Relaxed surfaces of ScY2LaNi4 (Pmm2)

Miller indices refer to the conventional cell with roughly a = 3.6 Å, b = 4.2 Å, c = 10.4 Å. A slab's termination, or an adsorbate's site, needn't be the most stable one. Unless it was free, the lattice is the bulk crystal's, which may come from another functional.

A (001) slab (2 La, 8 Ni, 2 Sc and 4 Y atoms), relaxed in r2SCAN with the first 8 atoms held:
16
Lattice="3.688 0 0 0 4.2088 0 0 0 33.533" pbc="T T F"
Y 1.844 2.104 12.572
Ni 0 0 13.245
Ni 0 2.104 14.819
La 1.844 0 15.513
Y 0 2.104 18.02
Ni 1.844 0 18.778
Ni 1.844 2.104 20.078
Sc 0 0 20.694
Y 0 2.104 7.844
Ni 1.844 0 8.628
Ni 1.844 2.104 9.858
Sc 0 0 10.488
Y 1.844 2.104 22.781
Ni 0 0 23.513
Ni 0 2.104 24.893
La 1.844 0 25.777

A (111) slab (4 La, 16 Ni, 4 Sc and 8 Y atoms), relaxed in r2SCAN with the first 16 atoms held:
32
Lattice="5.596 0 0 2.4306 10.5708 0 0 0 24.7085" pbc="T T F"
Ni 4.748 4.269 10.497
Ni 5.963 9.708 10.538
La 1.95 4.938 10.679
Sc 3.165 10.302 10.7
Y 3.533 1.737 11.245
Y 4.748 7.358 11.337
Ni 0.735 2.387 11.422
Ni 1.95 8.089 11.535
Ni 2.318 3.541 13.173
Ni 3.533 8.98 13.215
La 5.116 4.211 13.355
Sc 6.331 9.574 13.376
Y 1.102 1.009 13.922
Y 2.318 6.631 14.013
Ni 3.9 1.659 14.099
Ni 5.116 7.361 14.212
La 4.37 5.643 7.87
Ni 1.631 5.054 8.093
Sc 3.134 0.395 8.24
Ni 2.707 10.371 8.252
Y 5.955 2.443 8.634
Y 7.177 7.968 8.725
Ni 3.168 3.109 8.782
Ni 4.365 8.718 8.911
Ni 5.41 2.799 15.813
Ni 6.739 8.358 15.774
Sc 3.908 8.97 15.876
La 2.606 3.529 16.155
Ni 1.431 0.986 16.534
Y 4.244 0.315 16.597
Y 5.403 6.022 16.612
Ni 2.688 6.664 16.582

A (112) slab (5 La, 20 Ni, 5 Sc and 10 Y atoms), relaxed in r2SCAN with the first 16 atoms held:
40
Lattice="5.596 0 0 -0.7348 11.6114 0 0 0 26.9956" pbc="T T F"
Ni 4.748 2.892 11.399
Y 3.533 0.256 11.544
La 1.95 3.502 11.73
Ni 0.735 0.847 11.865
Ni 0.367 8.175 12.693
Y 4.748 5.705 12.929
Sc 3.165 8.716 12.987
Ni 1.95 6.37 13.29
Ni 2.318 1.567 13.836
Y 0.367 10.542 13.981
La 5.116 2.177 14.167
Ni 3.165 11.134 14.302
Ni 3.533 6.85 15.13
Y 2.318 4.38 15.365
Sc 0.735 7.391 15.424
Ni 5.116 5.045 15.727
Y 3.955 8.317 8.118
Sc 2.286 11.336 8.306
Ni 4.881 10.679 8.394
Ni 1.114 9.143 8.578
Y 0.298 1.53 9.204
Ni 1.648 4.183 9.168
La 4.416 4.738 9.211
Ni 3.096 2.143 9.472
Ni 2.877 9.517 10.196
Y 1.561 6.973 10.409
Sc -0.034 9.969 10.705
Ni 4.371 7.538 10.768
Y 3.488 9.308 16.315
Ni 5.481 0.38 16.481
La 2.688 0.91 16.782
Ni 0.594 9.765 16.903
Ni 1.193 5.658 17.451
Sc 3.974 6.261 17.657
Y -0.148 3.211 17.781
Ni 2.733 3.889 17.925
Ni 2.253 10.187 18.584
Ni 4.049 8.565 18.848
Y 1.176 7.787 18.954
La -0.617 11 19.166

A (010) slab (3 La, 12 Ni, 3 Sc and 6 Y atoms), relaxed in r2SCAN with the first 8 atoms held:
24
Lattice="3.688 0 0 0 10.2004 0 0 0 26.1619" pbc="T T F"
Ni 1.844 0.686 12.029
La 1.844 3.951 12.029
Ni 0 6.219 12.029
Sc 0 8.971 12.029
Y 0 1.443 14.133
Ni 0 4.645 14.133
Y 1.844 6.892 14.133
Ni 1.844 9.586 14.133
La 1.844 4.095 7.716
Ni 1.844 0.788 8.033
Ni 0 6.25 8.037
Sc 0 9.064 8.068
Ni 0 4.55 9.817
Y 0 1.577 9.93
Ni 1.844 9.588 9.946
Y 1.844 6.86 9.983
Ni 1.844 0.781 16.227
La 1.844 3.835 16.248
Sc 0 8.921 16.195
Ni 0 6.194 16.271
Ni 1.844 9.478 18.017
Ni 0 4.53 18.11
Y 0 1.332 18.27
Y 1.844 6.734 18.256

A (110) slab (4 La, 16 Ni, 4 Sc and 8 Y atoms), relaxed in r2SCAN with the first 16 atoms held:
32
Lattice="5.596 0 0 0 10.2004 0 0 0 25.3482" pbc="T T F"
Ni 3.533 0.614 10.594
Sc 0.735 1.23 10.594
Y 3.533 3.309 10.594
Ni 0.735 3.982 10.594
Ni 2.318 5.555 11.981
La 5.116 6.249 11.981
Y 2.318 8.757 11.981
Ni 5.116 9.514 11.981
Ni 1.102 0.614 13.368
Sc 3.9 1.23 13.368
Y 1.102 3.309 13.368
Ni 3.9 3.982 13.368
Ni 5.483 5.555 14.754
La 2.685 6.249 14.754
Y 5.483 8.757 14.754
Ni 2.685 9.514 14.754
Y 0.29 3.302 7.88
Ni 3.1 3.84 8.05
Sc 3.065 1.206 8.063
Ni 0.232 0.676 8.221
La 1.994 6.264 9
Ni 4.767 5.464 9.231
Y 4.751 8.673 9.282
Ni 1.919 9.448 9.282
Ni 4.335 0.655 15.999
Sc 1.491 1.293 15.971
Y 4.264 3.341 16.148
Ni 1.473 4.085 16.111
Ni 0.303 9.415 17.223
Ni 3.018 5.837 17.304
Y 3.031 8.814 17.417
La 0.279 6.288 17.611

A (113) slab (5 La, 20 Ni, 5 Sc and 10 Y atoms), relaxed in r2SCAN with the first 16 atoms held:
40
Lattice="5.596 0 0 1.6957 13.1641 0 0 0 26.9505" pbc="T T F"
Y 5.963 8.715 11.899
Y 2.318 2.402 12.119
Ni 1.583 11.332 12.244
Ni 3.533 4.873 12.345
Ni 3.165 9.236 12.324
Ni 5.116 2.989 12.597
Sc 0.735 5.35 12.734
La 4.381 11.87 12.683
Y 3.533 6.961 14.048
Y 5.483 0.649 14.268
Ni 4.748 9.579 14.393
Ni 1.102 3.12 14.494
Ni 6.331 7.483 14.473
Ni 2.685 1.236 14.747
La 1.95 10.116 14.832
Sc 3.9 3.597 14.883
Y 1.617 5.749 7.949
Ni 4.294 6.56 8.47
Ni 2.468 8.111 8.559
Sc 5.477 8.783 8.599
Y 2.727 10.403 9.833
Y 4.693 4.231 9.993
Ni 6.059 6.699 10.115
Ni 5.534 10.969 10.215
Ni 4.069 13.032 10.329
La 5.163 0.419 10.423
Ni 1.911 4.751 10.496
Sc 3.149 7.062 10.727
Y 0.999 5.228 16.084
Y 4.713 12.235 16.394
Ni 2.282 7.594 16.48
Ni 4.377 1.512 16.575
Ni 3.737 5.603 16.723
Ni 2 12.816 16.665
Sc 1.56 2.043 16.884
La 5.077 8.3 17.067
Y 4.345 3.348 18.429
Ni 1.603 4.121 18.471
Ni 5.393 5.835 18.473
La 2.496 6.434 19.167

A (101) slab (3 La, 12 Ni, 3 Sc and 6 Y atoms), relaxed in r2SCAN with the first 10 atoms held:
24
Lattice="4.2088 0 0 0 10.8467 0 0 0 25.9265" pbc="T T F"
Y 2.104 1.231 11.17
Y 2.104 6.981 11.288
La 0 3.996 12.17
Sc 0 9.495 12.197
Ni 0 1.237 13.133
Ni 0 7.066 13.28
Ni 2.104 2.716 13.668
Ni 2.104 8.29 13.722
Y 2.104 10.823 14.638
Y 2.104 5.727 14.757
Y 2.104 8.079 8.009
La 0 4.873 8.567
Sc 0 10.72 9.042
Ni 0 8.241 9.684
Ni 0 2.539 9.836
Ni 2.104 4.025 10.113
Ni 2.104 9.577 10.152
Sc 0 8.289 15.598
La 0 2.833 15.948
Ni 0 6.03 16.648
Ni 0 10.759 16.688
Ni 2.104 7.154 16.908
Ni 2.104 1.132 16.98
Y 2.104 9.498 17.987

A (102) slab (4 La, 16 Ni, 4 Sc and 8 Y atoms), relaxed in r2SCAN with the first 12 atoms held:
32
Lattice="4.2088 0 0 0 12.5879 0 0 0 27.3181" pbc="T T F"
Ni 2.104 9.844 11.942
Y 2.104 7.096 12.231
La 0 3.983 12.255
Ni 0 1.065 12.421
Ni 2.104 2.341 13.343
Y 2.104 12.028 13.521
Sc 0 9.262 13.797
Ni 0 6.629 14.169
Ni 2.104 7.683 14.931
La 0 1.822 15.244
Y 2.104 4.935 15.219
Ni 0 11.492 15.41
Sc 0 0.818 8.187
Ni 0 10.935 8.499
Ni 2.104 12.02 9.033
La 0 5.794 9.056
Y 2.104 9.194 9.272
Ni 0 3.198 9.609
Ni 2.104 4.619 10.332
Y 2.104 1.641 10.586
Sc 0 11.405 10.886
Ni 0 8.78 11.142
Y 2.104 9.917 16.464
Ni 2.104 0.302 16.562
Sc 0 7.182 16.742
Ni 0 4.478 17.111
Ni 2.104 5.747 17.665
Y 2.104 3.05 18.167
Ni 0 9.253 18.406
La 0 12.218 18.38
Ni 2.104 10.359 19.035
Y 2.104 7.715 19.368

A (121) slab (6 La, 24 Ni, 6 Sc and 12 Y atoms), relaxed in r2SCAN with the first 20 atoms held:
48
Lattice="8.4923 0 0 3.2032 10.3629 0 0 0 26.2334" pbc="T T F"
Ni 7.375 2.952 11.141
Ni 8.977 8.559 11.217
Ni 3.129 4.501 11.418
Ni 4.73 9.839 11.446
Y 1.527 2.129 11.922
Y 3.129 7.653 11.983
La 5.773 5.023 12.44
Sc 7.375 10.284 12.454
Ni 4.172 2.63 12.94
Ni 5.773 8.237 13.016
Ni 8.418 4.179 13.217
Ni 10.019 9.517 13.245
Y 6.816 1.806 13.721
Y 8.418 7.33 13.782
La 2.57 4.7 14.239
Sc 4.172 9.962 14.254
Ni 0.968 2.307 14.739
Ni 2.57 7.914 14.815
Ni 5.215 3.856 15.016
Ni 6.816 9.195 15.045
Ni 9.699 5.335 8.227
Ni 8.089 0.179 8.297
Y 8.03 2.904 8.456
Y 9.562 8.327 8.505
La 3.787 5.708 8.677
Sc 2.054 0.564 9.033
Ni 2.089 3.318 9.419
Ni 3.655 8.722 9.486
Ni 6.311 4.825 9.757
Ni 7.765 10.111 9.856
Y 4.722 2.442 10.171
Y 6.294 7.906 10.239
Sc 7.424 0.264 10.696
La 9.016 5.442 10.68
Y 3.566 1.513 15.453
Y 5.199 6.898 15.495
Sc 9.458 9.674 15.924
La 7.893 4.406 16.116
Ni 6.227 2.042 16.427
Ni 7.953 7.565 16.458
Ni 3.749 8.903 16.706
Ni 1.998 3.556 16.812
Y 8.843 1.139 17.302
Y 10.525 6.744 17.344
Sc 6.269 9.297 17.577
La 4.543 3.963 17.888
Ni 2.959 1.607 17.962
Ni 4.679 7.07 17.976

A (107) slab (8 La, 32 Ni, 8 Sc and 16 Y atoms), relaxed in r2SCAN with the first 24 atoms held:
64
Lattice="4.2088 0 0 0 27.7582 0 0 0 28.9253" pbc="T T F"
Y 2.104 3.249 12.917
Ni 0 5.212 12.866
La 0 11.19 12.941
Ni 2.104 9.22 12.974
Sc 0 25.099 13.017
Ni 2.104 23.157 13.122
Y 2.104 17.256 13.241
Ni 0 19.25 13.268
Ni 0 1.782 14.221
Ni 2.104 5.79 14.329
La 0 7.76 14.297
Y 2.104 27.578 14.273
Sc 0 21.669 14.372
Ni 2.104 19.727 14.477
Y 2.104 13.826 14.596
Ni 0 15.82 14.623
Y 2.104 24.148 15.628
Ni 0 26.11 15.576
Ni 2.104 2.36 15.684
La 0 4.33 15.652
Sc 0 18.239 15.727
Ni 2.104 16.298 15.832
Y 2.104 10.396 15.952
Ni 0 12.39 15.978
Y 2.104 3.027 7.847
Ni 0 4.834 8.089
Ni 2.104 5.487 9.14
Sc 0 7.162 9.069
Ni 0 1.672 9.232
Y 2.104 27.435 9.184
Y 2.104 10.107 10.218
Ni 2.104 2.085 10.425
Sc 0 4.056 10.367
Ni 0 12.068 10.528
Y 2.104 24.071 10.559
Ni 0 26.051 10.595
Ni 0 8.622 11.279
La 0 14.548 11.369
Y 2.104 6.683 11.594
Sc 0 0.702 11.659
Ni 2.104 12.79 11.708
Ni 2.104 26.532 11.746
Y 2.104 20.671 11.908
Ni 0 22.678 11.983
Ni 2.104 26.627 16.887
La 0 0.942 17.04
Y 2.104 20.711 17.013
Ni 0 22.692 17.017
Sc 0 14.756 17.129
Ni 0 8.991 17.223
Ni 2.104 12.86 17.347
Y 2.104 7.283 17.435
Sc 0 11.462 18.335
Y 2.104 17.288 18.294
Ni 2.104 23.198 18.279
Ni 2.104 9.825 18.417
Ni 0 19.29 18.376
La 0 25.239 18.402
Ni 0 15.803 19.626
Ni 2.104 19.69 19.667
Y 2.104 14 19.803
La 0 21.763 19.801
Ni 2.104 16.497 20.773
La 0 18.248 21.203
